Relaxed structures: Fm-3m TiN(100) on R-3m RbHoSe2(0001)

10 cells of TiN(100) on 6 of RbHoSe2(0001), with [001] along [1-210]; the film is strained by +2.5% and −1.3% in the plane and +0.0% along its normal. The learned potential PET-MAD placed the film on the substrate, for up to three pairs of terminations. DFT then relaxed up to 6 Å on each side of the interface, with the rest of the substrate held and the rest of the film rigid, and the same atoms of each slab alone.

The interface (18 Ho, 60 N, 18 Rb, 36 Se and 60 Ti atoms), relaxed in r2SCAN+rVV10:
192
Lattice="-8.3524 0 0 -2.0881 -10.85 0 0 0 50.4" pbc="T T F"
Rb -8.37 -7.248 6.679
Rb -2.105 -3.631 6.679
Rb -4.193 -0.014 6.679
Se -6.255 -8.434 8.795
Se -2.1 -8.447 8.801
Se -8.343 -4.817 8.795
Se -4.188 -4.83 8.801
Se -6.276 -1.213 8.801
Se -2.079 -1.201 8.795
Ho -8.372 -9.656 10.37
Ho -4.164 -9.64 10.361
Ho -6.252 -6.023 10.361
Ho -2.108 -6.039 10.37
Ho -8.34 -2.407 10.361
Ho -4.196 -2.423 10.37
Se -8.352 -7.233 11.944
Se -4.176 -7.233 11.944
Se -6.264 -3.617 11.944
Se -2.088 -3.617 11.944
Se -4.176 0 11.944
Se 0 0 11.944
Rb -6.264 -8.439 14.341
Rb -2.088 -8.439 14.341
Rb -8.352 -4.822 14.341
Rb -4.176 -4.822 14.341
Rb -6.264 -1.206 14.341
Rb -2.088 -1.206 14.341
Se -8.352 -9.645 16.739
Se -4.176 -9.645 16.739
Se -6.264 -6.028 16.739
Se -2.088 -6.028 16.739
Se -8.352 -2.411 16.739
Se -4.176 -2.411 16.739
Ho -8.352 -7.233 18.291
Ho -4.176 -7.233 18.291
Ho -6.264 -3.617 18.291
Ho -2.088 -3.617 18.291
Ho -4.176 0 18.291
Ho 0 0 18.291
Se -6.264 -8.439 19.843
Se -2.088 -8.439 19.843
Se -8.352 -4.822 19.843
Se -4.176 -4.822 19.843
Se -6.264 -1.206 19.843
Se -2.088 -1.206 19.843
Rb -8.352 -9.645 22.24
Rb -4.176 -9.645 22.24
Rb -6.264 -6.028 22.24
Rb -2.088 -6.028 22.24
Rb -8.352 -2.411 22.24
Rb -4.176 -2.411 22.24
Se -10.434 -10.847 24.635
Se -8.357 -7.237 24.641
Se -4.17 -7.23 24.635
Se -6.258 -3.615 24.635
Se -2.094 -3.62 24.641
Se -4.181 -0.004 24.641
Ho -6.244 -8.428 26.194
Ho -2.107 -8.449 26.199
Ho -8.334 -4.812 26.194
Ho -4.192 -4.833 26.201
Ho -6.281 -1.218 26.197
Ho -2.069 -1.194 26.195
Se -8.364 -9.651 27.732
Se -4.162 -9.636 27.744
Se -6.25 -6.02 27.745
Se -2.097 -6.034 27.733
Se -8.337 -2.402 27.742
Se -4.188 -2.418 27.735
Rb -8.343 -7.237 29.841
Rb -2.074 -3.611 29.841
Rb -4.192 -0.001 29.838
N -7.142 -6.87 33.046
N -9.228 -4.698 33.039
N -2.956 -2.528 33.038
N -5.044 -0.354 33.043
N -9.222 -9.03 33.053
N -5.051 -9.043 33.057
N -2.961 -6.865 33.069
N -5.048 -4.697 33.071
N -7.135 -2.527 33.072
N -0.871 -0.36 33.072
Ti -7.136 -9.035 33.239
Ti -2.961 -9.038 33.213
Ti -9.234 -6.865 33.245
Ti -5.047 -6.868 33.212
Ti -7.133 -4.693 33.217
Ti -2.969 -4.706 33.238
Ti -5.052 -2.533 33.218
Ti -0.862 -2.52 33.233
Ti -7.139 -0.356 33.214
Ti -2.949 -0.358 33.24
Ti -9.229 -9.04 35.23
N -7.136 -9.037 35.21
Ti -5.044 -9.034 35.231
N -2.96 -9.037 35.201
N -9.226 -6.866 35.215
Ti -7.134 -6.864 35.228
N -5.05 -6.867 35.2
Ti -2.966 -6.871 35.234
Ti -9.222 -4.695 35.229
N -7.137 -4.697 35.202
Ti -5.052 -4.698 35.232
N -2.961 -4.699 35.211
Ti -7.133 -2.527 35.232
N -5.047 -2.528 35.202
Ti -2.961 -2.529 35.227
N -0.871 -2.526 35.209
N -7.135 -0.357 35.201
Ti -5.051 -0.36 35.226
N -2.959 -0.358 35.212
Ti -0.867 -0.354 35.234
N -9.225 -9.037 37.35
Ti -7.136 -9.037 37.301
N -5.048 -9.037 37.35
Ti -2.96 -9.037 37.299
Ti -9.223 -6.866 37.302
N -7.136 -6.867 37.349
Ti -5.05 -6.869 37.299
N -9.224 -4.697 37.349
Ti -7.137 -4.699 37.299
N -5.049 -4.697 37.35
Ti -2.96 -4.695 37.301
N -7.136 -2.527 37.35
Ti -5.047 -2.525 37.299
N -2.96 -2.527 37.349
Ti -0.873 -2.529 37.3
Ti -7.134 -0.355 37.299
N -5.048 -0.357 37.349
Ti -2.961 -0.358 37.301
N -2.961 -6.867 37.351
N -0.871 -0.357 37.351
N -7.135 -9.037 39.429
N -2.958 -9.037 39.429
N -9.223 -6.867 39.429
N -5.046 -6.867 39.429
N -7.135 -4.697 39.429
N -2.958 -4.697 39.429
N -5.046 -2.527 39.429
N -0.87 -2.527 39.429
N -7.135 -0.357 39.429
N -2.958 -0.357 39.429
Ti -9.224 -9.036 39.458
Ti -5.048 -9.036 39.458
Ti -7.136 -6.866 39.458
Ti -2.96 -6.866 39.458
Ti -9.224 -4.696 39.458
Ti -5.048 -4.696 39.458
Ti -7.136 -2.526 39.458
Ti -2.96 -2.526 39.458
Ti -5.048 -0.356 39.458
Ti -0.872 -0.356 39.458
Ti -7.137 -9.038 41.535
Ti -2.961 -9.038 41.535
Ti -9.225 -6.868 41.535
Ti -5.049 -6.868 41.535
Ti -7.137 -4.698 41.535
Ti -2.96 -4.698 41.535
Ti -5.049 -2.527 41.535
Ti -0.872 -2.527 41.535
Ti -7.137 -0.357 41.535
Ti -2.961 -0.357 41.535
N -9.223 -9.038 41.555
N -5.047 -9.038 41.555
N -7.135 -6.868 41.555
N -2.959 -6.868 41.555
N -9.223 -4.698 41.555
N -5.047 -4.698 41.555
N -7.135 -2.528 41.555
N -2.959 -2.528 41.555
N -5.047 -0.358 41.555
N -0.871 -0.358 41.555
Ti -9.223 -9.039 43.531
Ti -5.047 -9.039 43.531
Ti -7.135 -6.869 43.531
Ti -2.959 -6.869 43.531
Ti -9.223 -4.699 43.531
Ti -5.047 -4.699 43.531
Ti -7.135 -2.529 43.531
Ti -2.959 -2.529 43.531
Ti -5.047 -0.359 43.531
Ti -0.871 -0.359 43.531
N -7.134 -9.035 43.708
N -2.958 -9.035 43.708
N -9.222 -6.865 43.708
N -5.046 -6.865 43.708
N -7.134 -4.695 43.708
N -2.958 -4.695 43.708
N -5.046 -2.525 43.708
N -0.87 -2.525 43.708
N -7.134 -0.355 43.708
N -2.958 -0.355 43.708

The strained slab of Fm-3m TiN(100) alone (60 N and 60 Ti atoms), relaxed in r2SCAN+rVV10:
120
Lattice="-8.3524 0 0 -2.0881 -10.85 0 0 0 24" pbc="T T F"
N -9.226 -9.034 6.676
N -5.05 -9.034 6.676
N -7.138 -6.864 6.676
N -2.962 -6.864 6.676
N -9.226 -4.694 6.676
N -5.05 -4.694 6.676
N -7.138 -2.524 6.676
N -2.962 -2.524 6.676
N -5.05 -0.354 6.676
N -0.874 -0.354 6.676
Ti -7.138 -9.034 6.84
Ti -2.962 -9.034 6.84
Ti -9.226 -6.864 6.84
Ti -5.05 -6.864 6.84
Ti -7.138 -4.694 6.84
Ti -2.962 -4.695 6.84
Ti -5.05 -2.524 6.84
Ti -0.874 -2.524 6.84
Ti -7.138 -0.354 6.84
Ti -2.962 -0.354 6.84
Ti -9.226 -9.033 8.846
N -7.138 -9.034 8.819
Ti -5.05 -9.034 8.847
N -2.962 -9.034 8.819
N -9.226 -6.864 8.819
Ti -7.138 -6.863 8.846
N -5.05 -6.864 8.819
Ti -2.962 -6.864 8.846
Ti -9.226 -4.694 8.846
N -7.138 -4.693 8.819
Ti -5.05 -4.694 8.846
N -2.962 -4.694 8.819
Ti -7.138 -2.523 8.847
N -5.05 -2.524 8.819
Ti -2.962 -2.523 8.847
N -0.874 -2.524 8.819
N -7.138 -0.354 8.819
Ti -5.05 -0.354 8.847
N -2.962 -0.354 8.819
Ti -0.874 -0.354 8.846
Ti -7.138 -9.034 10.91
Ti -2.962 -9.034 10.91
Ti -9.226 -6.864 10.91
Ti -5.05 -6.864 10.91
Ti -7.138 -4.694 10.91
Ti -2.961 -4.694 10.91
Ti -5.049 -2.524 10.91
Ti -0.873 -2.524 10.91
Ti -7.138 -0.354 10.91
Ti -2.962 -0.354 10.91
N -9.226 -9.034 10.966
N -5.05 -9.034 10.966
N -7.138 -6.864 10.966
N -2.962 -6.864 10.966
N -9.226 -4.694 10.966
N -5.05 -4.694 10.966
N -7.138 -2.524 10.966
N -2.961 -2.524 10.966
N -5.05 -0.354 10.966
N -0.873 -0.354 10.966
N -7.137 -9.034 13.042
N -2.961 -9.034 13.042
N -9.225 -6.864 13.042
N -5.049 -6.864 13.042
N -7.137 -4.694 13.042
N -2.961 -4.694 13.042
N -5.049 -2.524 13.042
N -0.873 -2.524 13.042
N -7.137 -0.354 13.042
N -2.961 -0.354 13.042
Ti -9.226 -9.033 13.071
Ti -5.05 -9.033 13.071
Ti -7.138 -6.863 13.071
Ti -2.962 -6.863 13.071
Ti -9.226 -4.693 13.071
Ti -5.05 -4.693 13.071
Ti -7.138 -2.523 13.071
Ti -2.962 -2.523 13.071
Ti -5.05 -0.353 13.071
Ti -0.874 -0.353 13.071
Ti -7.139 -9.034 15.149
Ti -2.963 -9.034 15.149
Ti -9.227 -6.864 15.149
Ti -5.051 -6.864 15.149
Ti -7.139 -4.694 15.149
Ti -2.963 -4.694 15.149
Ti -5.051 -2.524 15.149
Ti -0.875 -2.524 15.149
Ti -7.139 -0.354 15.149
Ti -2.963 -0.354 15.149
N -9.226 -9.035 15.169
N -5.049 -9.035 15.169
N -7.138 -6.865 15.169
N -2.961 -6.865 15.169
N -9.226 -4.695 15.169
N -5.049 -4.695 15.169
N -7.137 -2.525 15.169
N -2.961 -2.525 15.169
N -5.049 -0.355 15.169
N -0.873 -0.355 15.169
Ti -9.225 -9.036 17.144
Ti -5.049 -9.036 17.144
Ti -7.137 -6.866 17.144
Ti -2.961 -6.866 17.144
Ti -9.225 -4.696 17.144
Ti -5.049 -4.696 17.144
Ti -7.137 -2.526 17.144
Ti -2.961 -2.526 17.144
Ti -5.049 -0.356 17.144
Ti -0.873 -0.356 17.144
N -7.136 -9.032 17.322
N -2.96 -9.032 17.322
N -9.224 -6.862 17.322
N -5.048 -6.862 17.322
N -7.136 -4.692 17.322
N -2.96 -4.692 17.322
N -5.048 -2.522 17.322
N -0.872 -2.522 17.322
N -7.136 -0.352 17.322
N -2.96 -0.352 17.322
